Relaxed point defects in NbSiO4 (I41/amd)

Each is one defect in a periodic cell, named by the atoms that it adds and removes. Nearby atoms may have rearranged, and its site needn't be the most stable one. Unless it was free, the lattice is the bulk crystal's, which may come from another functional.

One interstitial Co atom (CoNb12O48Si12, net moment 1 μB), relaxed in r2SCAN with the lattice free:
73
Lattice="6.6594 -6.625 0.0307 6.6579 6.6234 0.0226 -9.9523 3.3079 8.7961" pbc="T T T"
O 1.876 -1.743 0.078
O 4.421 -1.645 0.408
O 8.713 -1.634 0.373
O 11.059 -1.618 0.422
Nb 6.48 4.955 0.571
Nb 6.645 -1.616 0.74
Si 3.368 1.72 0.742
Si 9.991 1.693 0.786
O 6.638 -3.73 1.123
O -0.127 0.518 1.061
O 6.658 0.496 1.13
O 6.649 2.866 1.081
Co 1.646 -0.427 1.514
O 3.374 -3.767 1.902
O 3.459 0.516 1.865
O 10.016 0.489 1.873
O 3.354 2.894 1.85
Si -0.036 1.716 2.19
Si 6.684 1.7 2.222
Nb 3.362 5.006 2.228
Nb 3.536 -1.689 2.412
O 5.613 -1.613 2.571
O 1.299 4.993 2.596
O 5.579 4.99 2.563
O 1.455 -1.799 2.872
O 1.216 1.58 3.217
O -1.179 1.706 3.327
O 5.497 1.709 3.332
O 7.878 1.694 3.324
Si 0.074 -1.673 3.685
Nb -3.301 1.676 3.679
Nb 3.384 1.701 3.697
Si 0.113 4.99 3.683
O 3.398 3.819 4.066
O 3.378 6.19 4.054
O 3.541 -2.867 4.184
O 3.43 -0.408 4.164
O -0.054 -2.835 4.82
O 0.008 -0.463 4.784
O 0.062 3.789 4.768
O 0.038 6.176 4.778
Nb 0.01 1.658 5.144
Si 3.397 -1.631 5.221
Nb 6.686 1.681 5.187
Si 3.379 5.011 5.166
O 2.135 1.728 5.444
O -2.112 1.618 5.53
O -4.5 1.681 5.489
O 4.54 1.705 5.537
O 2.163 5.034 6.24
O 2.163 -1.705 6.258
O -2.11 -1.593 6.272
O -2.09 5.013 6.307
Nb 0.027 -1.655 6.616
Si -3.322 1.681 6.604
Si 3.298 1.702 6.575
Nb 0.031 4.999 6.624
O 0.01 0.479 6.991
O -6.595 2.855 6.972
O -0.005 2.861 6.975
O 0.066 7.105 6.957
O 3.244 2.916 7.635
O -3.487 7.09 7.584
O -3.346 0.503 7.717
O -3.307 2.873 7.706
Nb -3.335 -1.607 8.053
Si -6.688 1.647 8.068
Si -0.056 1.678 8.079
Nb -3.305 4.989 8.081
O -5.43 5.026 8.418
O -7.831 4.923 8.496
O -1.157 5.001 8.488
O 1.216 5.014 8.458
